Relaxed structures from a DFT study of C on O's site in a stack of monoclinic HfO2(010) between W(110) electrodes with 5.6 more O per nm²

They can include metastable forms and reference structures, such as a clean host or a free molecule. Learned potentials proposed many of the starting structures, and made any amorphous part.

A periodic cell (CHf56O123W75), relaxed in r2SCAN:
255
Lattice="10.59 0 0 -1.6816 10.0883 0 -0.566 0.2273 30.3975" pbc="T T T"
W 5.657 6.931 0.015
W 10.451 0.136 0.139
W 2.502 0.95 0.053
W 2.658 3.575 0.073
W 0.244 5.559 0.092
W 3.049 8.893 0.082
W 6.38 0.537 2.149
W 9.088 1.212 2.227
W 3.939 2.555 2.242
W 6.628 3.218 2.176
W 9.335 3.888 2.214
W 4.164 5.246 2.215
W 6.869 5.915 2.172
W -1.025 6.594 2.207
W 4.425 7.94 2.16
W 7.135 8.604 2.192
W 1.978 9.942 2.215
W 1.2 1.891 2.273
W 1.439 4.563 2.258
W 1.673 7.247 2.253
W -0.742 9.276 2.258
W 5.14 1.556 4.425
W 7.841 2.22 4.441
W 5.403 4.238 4.442
W 8.106 4.905 4.445
W 2.95 6.26 4.442
W 5.651 6.92 4.432
W 3.204 8.956 4.432
W 5.91 9.614 4.429
W 10.3 0.208 4.465
W 2.415 0.884 4.463
W -0.045 2.904 4.471
W 2.681 3.575 4.461
W 0.215 5.581 4.489
W 8.359 7.597 4.454
W 0.487 8.275 4.457
W 2.004 9.97 6.644
W 6.367 0.527 6.686
W 9.07 1.218 6.71
W 1.186 1.902 6.667
W 3.885 2.575 6.66
W 6.601 3.249 6.691
W 9.302 3.903 6.739
W 1.425 4.581 6.71
W 4.153 5.234 6.691
W 6.875 5.9 6.674
W -1.025 6.586 6.71
W 1.719 7.29 6.687
W 4.43 7.958 6.684
W 7.152 8.612 6.685
W -0.749 9.275 6.709
W 5.594 6.924 8.743
W 10.315 0.246 8.824
W 5.103 1.542 8.762
W 0.597 8.322 8.778
W 2.4 0.897 8.855
W 7.714 2.185 8.934
W 2.935 6.243 8.866
W 5.944 9.661 8.934
W -0.137 2.886 8.979
W 2.44 3.592 8.955
W 5.204 4.203 8.988
W 7.99 4.852 9.014
W 0.234 5.619 8.979
W 8.3 7.481 8.97
W 3.218 8.973 9.039
O -0.531 7.27 10.187
O 5.019 8.351 10.205
O -0.863 4.487 10.288
C 1.836 5.303 10.341
O 7.741 9.045 10.262
O 4.697 5.901 10.361
O 5.087 0.613 10.635
O 7.698 0.867 10.638
O 7.647 3.47 10.616
O -0.34 1.502 10.677
O 7.678 6.24 10.72
O 2.093 8.361 10.728
O 2.429 0.601 10.86
O 4.799 3.466 11.057
Hf 1.383 2.078 11.633
Hf 6.298 2.189 11.571
Hf 0.887 6.989 11.694
Hf 5.981 7.111 11.706
Hf 3.394 4.761 11.894
Hf 9.252 0.106 12.035
Hf 8.464 4.774 12.098
Hf 2.25 9.951 12.152
O 1.68 3.746 12.718
O 6.044 8.866 12.664
O 6.869 3.748 12.926
O -0.591 6.116 12.932
O 0.701 8.722 12.858
O 4.703 6.195 12.986
O 0.143 1.182 13.124
O 5.374 1.191 13.177
O 8.054 1.244 13.24
O 2.102 6.189 13.177
O 7.287 6.227 13.216
O 2.75 1.222 13.258
O 9.55 3.687 13.414
O 3.372 8.775 13.439
O 8.574 8.838 13.403
O 4.116 3.814 13.632
Hf 0.631 4.798 14.154
Hf -0.323 9.88 14.203
Hf 5.003 9.912 14.196
Hf 5.842 4.829 14.276
Hf 8.549 7.163 14.633
Hf 4.065 2.088 14.713
Hf 9.379 2.076 14.691
Hf 3.275 7.123 14.654
O 0.549 3.116 15.313
O -0.344 8.177 15.327
O 5.03 8.162 15.272
O 5.794 3.129 15.408
O 2.646 0.677 15.725
O 7.948 0.686 15.72
O -0.823 5.722 15.688
O 1.821 5.727 15.677
O 7.116 5.745 15.723
O 0 0.68 15.768
O 5.319 0.656 15.77
O 4.466 5.755 15.769
O 8.468 3.152 16.125
O 2.339 8.177 16.102
O 7.638 8.187 16.118
O 3.166 3.127 16.196
Hf 1.437 2.073 16.83
Hf 6.739 2.071 16.84
Hf 0.598 7.106 16.786
Hf 5.901 7.132 16.82
Hf 8.483 4.888 17.234
Hf 2.336 9.907 17.244
Hf 3.177 4.876 17.258
Hf 7.634 9.915 17.256
O 1.435 3.828 17.909
O 6.76 3.824 17.928
O 0.603 8.851 17.899
O 5.893 8.872 17.904
O -0.691 6.261 18.25
O 0.153 1.211 18.292
O 5.448 1.22 18.292
O 1.962 6.272 18.341
O 4.613 6.267 18.285
O 2.804 1.21 18.364
O 8.103 1.215 18.379
O 7.262 6.275 18.363
O 4.092 3.833 18.744
O 9.38 3.824 18.73
O 3.254 8.871 18.735
O 8.534 8.87 18.748
Hf 0.522 4.872 19.395
Hf 5.833 4.876 19.41
Hf -0.302 9.914 19.401
Hf 4.99 9.928 19.416
Hf 4.076 2.095 19.846
Hf 3.239 7.144 19.837
Hf 9.374 2.103 19.862
Hf 8.529 7.146 19.854
O 0.519 3.142 20.493
O 5.811 3.148 20.516
O -0.314 8.187 20.494
O 4.985 8.2 20.506
O 1.806 5.764 20.843
O 2.652 0.697 20.868
O 7.945 0.708 20.902
O -0.836 5.752 20.942
O 7.098 5.774 20.881
O 0.004 0.712 20.989
O 5.304 0.712 20.969
O 4.462 5.766 20.953
O 3.147 3.148 21.302
O 8.449 3.158 21.324
O 2.332 8.204 21.325
O 7.639 8.207 21.36
Hf 1.428 2.085 22.006
Hf 6.725 2.103 22.02
Hf 0.601 7.137 21.987
Hf 5.896 7.17 22.01
Hf 3.172 4.895 22.399
Hf 8.468 4.905 22.437
Hf 2.351 9.939 22.44
Hf 7.623 9.944 22.476
O 1.436 3.838 23.057
O 6.737 3.844 23.105
O 0.6 8.873 23.117
O 5.887 8.896 23.141
O 0.143 1.213 23.546
O 2.798 1.241 23.483
O 5.445 1.244 23.513
O -0.697 6.313 23.459
O 1.974 6.297 23.479
O 4.616 6.32 23.475
O 8.082 1.239 23.571
O 7.265 6.301 23.556
O 9.366 3.837 23.875
O 4.101 3.871 23.851
O 3.257 8.893 23.93
O 8.509 8.887 23.991
Hf 0.528 4.906 24.528
Hf 5.836 4.937 24.56
Hf -0.32 9.883 24.572
Hf 4.958 9.931 24.64
Hf 3.989 2.172 25.004
Hf 3.273 7.143 25.028
Hf 9.292 2.145 25.076
Hf 8.537 7.159 25.113
O 0.413 3.201 25.633
O 5.644 3.299 25.744
O 4.949 8.234 25.813
O -0.372 8.253 25.834
O 1.872 5.758 25.936
O 2.534 0.773 25.956
O 7.817 0.771 26.108
O -0.781 5.762 26.061
O 4.514 5.792 26.13
O 7.156 5.765 26.061
O 5.18 0.892 26.287
O 2.967 3.214 26.361
O 8.219 3.253 26.373
O 2.277 8.307 26.391
O -0.2 0.873 26.517
O 7.508 8.266 26.568
Hf 0.777 7.01 27.139
Hf 6.578 2.346 27.244
Hf 5.964 6.992 27.211
Hf 1.231 2.346 27.292
Hf 2.032 10.007 27.433
Hf 3.49 4.724 27.694
Hf 8.842 4.786 27.703
Hf 7.348 9.962 27.658
O -0.519 3.193 28.294
O 2.424 6.367 28.408
O 2.323 1.067 28.46
O 1.909 3.812 28.498
O -0.259 5.973 28.491
O 7.491 1.077 28.65
O 4.791 3.087 28.562
O 7.657 6.367 28.646
O 1.003 8.584 28.614
O 7.288 3.737 28.704
O 5.047 5.819 28.7
O 5.819 8.465 28.731
O -1.827 9.07 29.017
O 3.364 10.291 29.032
W 4.583 1.823 30.348
W -0.534 3.035 30.279
W 7.841 7.711 30.333
W -0.118 8.522 30.338
W 5.428 9.855 30.304
W 7.428 2.395 30.388
W 4.817 4.44 30.366
W 7.572 5.079 30.377
W 2.375 6.469 30.392

A periodic cell (CHf56O123W75), relaxed in r2SCAN:
255
Lattice="10.59 0 0 -1.6816 10.0883 0 -0.566 0.2273 30.3975" pbc="T T T"
W 2.523 0.933 0.048
W 5.679 6.913 0.002
W 10.471 0.118 0.129
W 2.679 3.552 0.067
W 0.265 5.538 0.087
W 3.071 8.869 0.072
W 6.404 0.51 2.143
W 4.452 7.915 2.15
W 9.113 1.184 2.222
W 3.964 2.525 2.237
W 6.659 3.192 2.16
W 9.364 3.86 2.214
W 1.461 4.533 2.248
W 4.192 5.218 2.199
W 6.895 5.887 2.162
W -0.999 6.57 2.203
W 1.699 7.218 2.247
W 7.161 8.58 2.18
W 1.999 9.913 2.204
W 1.224 1.862 2.27
W -0.717 9.252 2.251
W 5.169 1.524 4.405
W 7.871 2.184 4.439
W 2.707 3.537 4.45
W 5.433 4.206 4.421
W 8.142 4.878 4.437
W 2.971 6.227 4.414
W 5.684 6.894 4.419
W 8.392 7.563 4.442
W 3.231 8.926 4.424
W 5.937 9.583 4.426
W 10.328 0.174 4.473
W 2.438 0.847 4.461
W -0.016 2.87 4.466
W 0.25 5.546 4.493
W 0.51 8.245 4.454
W 3.902 2.527 6.648
W 4.193 5.193 6.626
W 2.034 9.934 6.641
W 6.386 0.487 6.693
W 9.112 1.179 6.711
W 1.227 1.878 6.692
W 6.651 3.207 6.652
W 9.345 3.861 6.735
W 1.461 4.547 6.7
W 6.922 5.876 6.654
W -1.002 6.554 6.718
W 1.748 7.251 6.68
W 4.459 7.907 6.654
W 7.169 8.579 6.698
W -0.731 9.232 6.71
W 2.41 0.806 8.838
W 5.129 1.592 8.807
W 5.321 4.219 8.774
W 2.995 6.143 8.795
W 5.62 6.905 8.762
W 0.64 8.282 8.774
W 5.882 9.607 8.836
W 10.359 0.187 8.878
W 7.757 2.145 8.904
W -0.026 2.851 8.998
W 8.071 4.805 8.997
W 0.291 5.561 8.964
W 8.289 7.476 8.995
W 3.208 8.909 9.032
W 2.621 3.48 9.082
O -0.505 7.219 10.144
O 4.967 8.307 10.207
O -0.817 4.485 10.303
C 1.834 5.533 10.339
O 8.084 8.981 10.426
O 4.862 5.665 10.469
O 7.816 0.761 10.597
O 7.743 3.385 10.611
O 5.119 0.68 10.667
O -0.267 1.516 10.667
O 7.703 6.22 10.707
O 2.058 8.421 10.744
O 2.403 0.588 10.846
O 3.224 3.139 11.034
Hf 6.494 2.032 11.563
Hf 1.459 2.157 11.675
Hf 0.783 7.106 11.748
Hf 5.983 7.102 11.693
Hf 3.234 4.923 11.972
Hf 7.642 10.174 12.029
Hf 8.421 4.778 12.069
Hf 2.222 10.017 12.139
O 6.672 3.82 12.729
O 6.044 8.89 12.657
O 1.473 3.884 12.757
O 0.66 8.796 12.878
O -0.67 6.18 12.961
O 4.645 6.287 13.021
O 0.131 1.235 13.152
O 5.365 1.234 13.162
O 8.01 1.308 13.158
O 7.251 6.232 13.215
O 2.021 6.277 13.204
O 2.728 1.267 13.282
O 9.388 3.772 13.52
O 3.328 8.831 13.455
O 8.553 8.876 13.46
O 4.061 3.864 13.601
Hf 0.527 4.865 14.223
Hf 5.798 4.869 14.241
Hf 4.986 9.925 14.171
Hf -0.351 9.933 14.25
Hf 8.517 7.181 14.639
Hf 4.056 2.134 14.7
Hf 9.346 2.095 14.687
Hf 3.248 7.176 14.668
O 0.498 3.147 15.334
O 5.807 3.159 15.348
O -0.362 8.197 15.338
O 5.002 8.202 15.28
O 2.63 0.716 15.74
O 7.934 0.712 15.677
O -0.868 5.763 15.729
O 1.787 5.768 15.696
O 7.083 5.767 15.712
O -0.016 0.707 15.79
O 5.299 0.702 15.77
O 4.438 5.783 15.762
O 2.319 8.218 16.124
O 7.613 8.208 16.13
O 3.152 3.164 16.189
O 8.451 3.159 16.156
Hf 1.414 2.109 16.84
Hf 6.716 2.097 16.824
Hf 0.573 7.149 16.813
Hf 5.877 7.154 16.816
Hf 8.448 4.906 17.244
Hf 3.154 4.911 17.259
Hf 7.613 9.935 17.263
Hf 2.321 9.951 17.25
O 1.413 3.861 17.911
O 6.713 3.851 17.911
O 0.582 8.891 17.911
O 5.867 8.899 17.899
O 0.132 1.241 18.302
O 5.429 1.25 18.291
O -0.715 6.289 18.269
O 4.588 6.295 18.281
O 2.782 1.248 18.372
O 8.078 1.24 18.366
O 1.94 6.304 18.352
O 7.234 6.297 18.365
O 9.35 3.853 18.742
O 3.23 8.903 18.743
O 4.063 3.863 18.75
O 8.512 8.896 18.752
Hf 0.501 4.898 19.406
Hf 5.807 4.901 19.411
Hf -0.322 9.944 19.413
Hf 4.97 9.952 19.414
Hf 4.06 2.121 19.848
Hf 3.221 7.172 19.839
Hf 9.355 2.123 19.86
Hf 8.512 7.166 19.855
O 0.501 3.162 20.495
O 5.798 3.171 20.514
O -0.333 8.211 20.499
O 4.972 8.221 20.503
O 1.79 5.784 20.848
O 2.637 0.718 20.872
O 7.932 0.728 20.895
O -0.852 5.774 20.95
O 7.084 5.792 20.879
O -0.013 0.733 20.993
O 5.289 0.736 20.97
O 4.446 5.789 20.95
O 3.131 3.169 21.304
O 8.435 3.176 21.327
O 2.316 8.226 21.329
O 7.625 8.226 21.362
Hf 1.414 2.104 22.009
Hf 6.713 2.12 22.018
Hf 0.585 7.158 21.991
Hf 5.882 7.189 22.008
Hf 3.16 4.914 22.4
Hf 8.455 4.921 22.439
Hf 2.338 9.958 22.444
Hf 7.612 9.96 22.478
O 1.425 3.855 23.057
O 6.724 3.859 23.104
O 0.587 8.892 23.122
O 5.874 8.913 23.137
O 0.132 1.227 23.547
O 2.786 1.261 23.483
O 5.435 1.258 23.512
O -0.708 6.328 23.464
O 1.962 6.315 23.478
O 4.605 6.332 23.471
O 8.071 1.255 23.568
O 7.253 6.317 23.552
O 9.356 3.85 23.875
O 4.091 3.885 23.851
O 3.247 8.908 23.929
O 8.497 8.902 23.994
Hf 0.518 4.918 24.529
Hf 5.828 4.949 24.559
Hf -0.333 9.897 24.58
Hf 4.951 9.942 24.642
Hf 3.989 2.181 24.998
Hf 3.268 7.154 25.022
Hf 9.288 2.152 25.073
Hf 8.531 7.167 25.11
O 0.407 3.21 25.633
O 5.642 3.308 25.745
O 4.95 8.238 25.801
O -0.375 8.261 25.833
O 1.868 5.765 25.931
O 2.541 0.78 25.952
O 7.824 0.774 26.105
O -0.786 5.772 26.062
O 4.508 5.801 26.127
O 7.153 5.769 26.053
O 5.184 0.895 26.28
O 2.962 3.221 26.354
O 8.217 3.258 26.373
O 2.276 8.312 26.388
O -0.19 0.869 26.502
O 7.508 8.266 26.57
Hf 0.777 7.014 27.135
Hf 6.579 2.346 27.241
Hf 5.962 6.996 27.207
Hf 1.236 2.344 27.283
Hf 2.038 10.01 27.43
Hf 3.495 4.723 27.687
Hf 8.846 4.787 27.701
Hf 7.362 9.962 27.659
O -0.512 3.185 28.289
O 2.435 6.361 28.401
O 2.323 1.058 28.452
O 1.919 3.802 28.496
O -0.24 5.954 28.486
O 7.502 1.07 28.642
O 4.801 3.069 28.556
O 7.662 6.36 28.644
O 1.017 8.579 28.609
O 7.298 3.727 28.709
O 5.062 5.797 28.691
O 5.792 8.462 28.71
O -1.807 9.051 29.011
O 3.378 10.277 29.023
W 4.606 1.799 30.344
W -0.519 3.013 30.27
W 7.874 7.697 30.348
W -0.1 8.502 30.33
W 5.445 9.835 30.289
W 7.455 2.376 30.381
W 4.833 4.417 30.354
W 7.596 5.069 30.373
W 2.396 6.451 30.387

A periodic cell (CHf56O123W75), relaxed in r2SCAN:
255
Lattice="10.59 0 0 -1.6816 10.0883 0 -0.566 0.2273 30.3975" pbc="T T T"
W 2.494 0.959 0.045
W 5.638 6.949 0.004
W 10.441 0.16 0.123
W 2.651 3.586 0.063
W 0.227 5.571 0.083
W 3.044 8.905 0.074
W 6.362 0.552 2.145
W 9.067 1.224 2.212
W 3.926 2.569 2.234
W 6.613 3.23 2.163
W 9.316 3.903 2.204
W 1.421 4.576 2.238
W 4.15 5.259 2.205
W 6.849 5.931 2.157
W -1.048 6.612 2.189
W 1.655 7.264 2.231
W 4.404 7.958 2.155
W 7.113 8.623 2.171
W -0.764 9.291 2.237
W 1.962 9.968 2.2
W 1.181 1.908 2.259
W 10.27 0.225 4.445
W 2.389 0.898 4.449
W 5.124 1.575 4.425
W 7.817 2.236 4.435
W 2.66 3.587 4.448
W 5.391 4.256 4.437
W 8.08 4.917 4.43
W 2.928 6.277 4.413
W 5.64 6.942 4.418
W 8.331 7.611 4.438
W 0.462 8.299 4.415
W 3.18 8.973 4.425
W 5.884 9.633 4.42
W -0.067 2.915 4.452
W 0.195 5.596 4.465
W 4.157 5.266 6.627
W 1.67 7.322 6.614
W 1.976 10.008 6.642
W 6.334 0.547 6.702
W 9.042 1.21 6.688
W 1.164 1.922 6.681
W 3.865 2.589 6.651
W 6.586 3.254 6.701
W 9.283 3.91 6.712
W 1.401 4.596 6.676
W 6.856 5.916 6.698
W -1.059 6.598 6.663
W 4.411 7.993 6.651
W 7.097 8.607 6.7
W -0.796 9.309 6.671
W 2.866 6.402 8.702
W 0.487 8.38 8.665
W 10.248 0.198 8.829
W 5.048 1.6 8.839
W 5.495 6.892 8.771
W 2.409 0.892 8.895
W 7.76 2.169 8.905
W -0.203 2.839 8.949
W 2.67 3.812 8.907
W 0.222 5.611 8.941
W 5.906 9.616 8.939
W 5.193 4.223 8.984
W 8.054 4.856 8.983
W 8.355 7.477 8.988
W 3.173 9.029 9.113
O 1.525 2.642 9.99
O -0.483 7.302 10.194
O -0.827 4.464 10.295
C 1.915 5.411 10.271
O 5.008 8.301 10.255
O 7.673 8.963 10.301
O 7.588 3.514 10.556
O 5.12 0.626 10.673
O 7.737 0.851 10.669
O -0.296 1.313 10.744
O 5.09 5.56 10.671
O 7.79 6.245 10.698
O 2.491 0.6 10.925
O 2.363 8.311 10.947
Hf 6.413 2.097 11.546
Hf 0.929 7.033 11.642
Hf 6.079 7.095 11.682
Hf 1.374 1.967 11.887
Hf 3.383 4.946 11.934
Hf 8.504 4.757 12.067
Hf 7.579 10.124 12.073
Hf 2.287 9.934 12.192
O 1.693 3.774 12.679
O 6.031 8.851 12.728
O 6.87 3.731 12.859
O -0.547 6.092 12.932
O 0.705 8.717 12.887
O 4.724 6.28 13.073
O 0.118 1.101 13.236
O 5.403 1.189 13.169
O 8.064 1.242 13.243
O 2.143 6.191 13.154
O 7.333 6.181 13.205
O 2.739 1.197 13.345
O 9.57 3.647 13.392
O 4.221 3.736 13.398
O 8.595 8.771 13.424
O 3.349 8.817 13.571
Hf 0.63 4.799 14.148
Hf 5.873 4.833 14.226
Hf 5.02 9.897 14.22
Hf -0.305 9.812 14.277
Hf 4.103 2.087 14.709
Hf 9.375 2.062 14.714
Hf 3.304 7.125 14.683
Hf 8.56 7.117 14.654
O 0.548 3.102 15.308
O 5.033 8.166 15.334
O 5.794 3.15 15.388
O -0.338 8.133 15.374
O 7.953 0.683 15.736
O -0.804 5.683 15.697
O 1.835 5.728 15.66
O 7.132 5.733 15.708
O 0.007 0.668 15.807
O 2.66 0.657 15.765
O 5.317 0.687 15.785
O 4.488 5.717 15.762
O 3.156 3.148 16.126
O 8.46 3.151 16.127
O 2.354 8.162 16.149
O 7.652 8.17 16.129
Hf 1.443 2.062 16.831
Hf 6.737 2.077 16.845
Hf 0.627 7.085 16.82
Hf 5.919 7.114 16.831
Hf 8.495 4.878 17.245
Hf 3.195 4.865 17.254
Hf 2.345 9.902 17.261
Hf 7.639 9.9 17.276
O 1.453 3.818 17.905
O 6.765 3.822 17.93
O 0.618 8.839 17.925
O 5.911 8.852 17.927
O 0.161 1.208 18.306
O 5.458 1.214 18.3
O -0.677 6.25 18.262
O 1.982 6.253 18.345
O 4.622 6.258 18.286
O 2.811 1.214 18.369
O 8.105 1.212 18.38
O 7.278 6.262 18.367
O 4.108 3.815 18.725
O 9.393 3.81 18.726
O 3.265 8.867 18.751
O 8.548 8.861 18.756
Hf 0.534 4.857 19.403
Hf 5.839 4.872 19.417
Hf -0.294 9.911 19.412
Hf 4.998 9.922 19.423
Hf 3.248 7.141 19.846
Hf 4.083 2.089 19.853
Hf 9.378 2.093 19.866
Hf 8.538 7.14 19.865
O 0.523 3.135 20.497
O 5.813 3.146 20.52
O -0.312 8.185 20.507
O 4.989 8.194 20.516
O 1.811 5.761 20.844
O 2.659 0.693 20.872
O 7.952 0.703 20.904
O -0.827 5.743 20.943
O 7.104 5.771 20.882
O 0.01 0.707 20.994
O 5.311 0.709 20.973
O 4.469 5.757 20.951
O 3.148 3.149 21.295
O 8.452 3.156 21.32
O 2.337 8.2 21.328
O 7.643 8.204 21.362
Hf 1.434 2.081 22.013
Hf 6.731 2.1 22.025
Hf 0.606 7.133 21.993
Hf 5.903 7.168 22.017
Hf 3.176 4.893 22.401
Hf 8.473 4.902 22.44
Hf 2.356 9.936 22.444
Hf 7.628 9.941 22.48
O 1.442 3.835 23.057
O 6.742 3.842 23.105
O 0.606 8.871 23.122
O 5.893 8.893 23.145
O 0.146 1.211 23.546
O 2.802 1.24 23.481
O 5.448 1.242 23.512
O -0.694 6.311 23.457
O 1.978 6.294 23.479
O 4.618 6.318 23.473
O 8.086 1.238 23.568
O 7.269 6.299 23.555
O 4.105 3.868 23.846
O 9.374 3.832 23.869
O 3.264 8.89 23.926
O 8.514 8.884 23.988
Hf 0.531 4.904 24.53
Hf 5.838 4.937 24.559
Hf -0.317 9.882 24.575
Hf 4.959 9.932 24.642
Hf 3.988 2.172 25.006
Hf 3.274 7.144 25.029
Hf 9.293 2.144 25.077
Hf 8.537 7.16 25.114
O 0.414 3.2 25.631
O 5.64 3.3 25.738
O 4.947 8.236 25.814
O -0.375 8.255 25.834
O 1.874 5.759 25.935
O 2.538 0.771 25.952
O 7.816 0.776 26.103
O -0.779 5.762 26.053
O 4.517 5.792 26.124
O 7.157 5.765 26.059
O 5.181 0.893 26.282
O 2.962 3.214 26.356
O 8.216 3.258 26.361
O 2.275 8.312 26.383
O -0.202 0.874 26.512
O 7.507 8.27 26.561
Hf 0.776 7.015 27.135
Hf 6.576 2.355 27.24
Hf 5.964 6.995 27.208
Hf 1.221 2.349 27.297
Hf 2.034 10.011 27.431
Hf 3.485 4.727 27.686
Hf 8.835 4.794 27.695
Hf 7.341 9.966 27.656
O -0.528 3.205 28.282
O 2.42 6.376 28.398
O 2.328 1.075 28.452
O 4.783 3.097 28.545
O 1.896 3.827 28.487
O -0.27 5.984 28.483
O 7.487 1.089 28.643
O 7.649 6.382 28.635
O 1 8.593 28.606
O 7.275 3.754 28.687
O 5.039 5.831 28.693
O 5.82 8.474 28.725
O -1.83 9.085 29.005
O 3.37 10.302 29.029
W 4.571 1.846 30.337
W -0.551 3.048 30.271
W 7.824 7.736 30.318
W -0.131 8.531 30.325
W 5.396 9.874 30.29
W 7.41 2.42 30.381
W 4.802 4.456 30.356
W 7.557 5.099 30.363
W 2.367 6.484 30.378
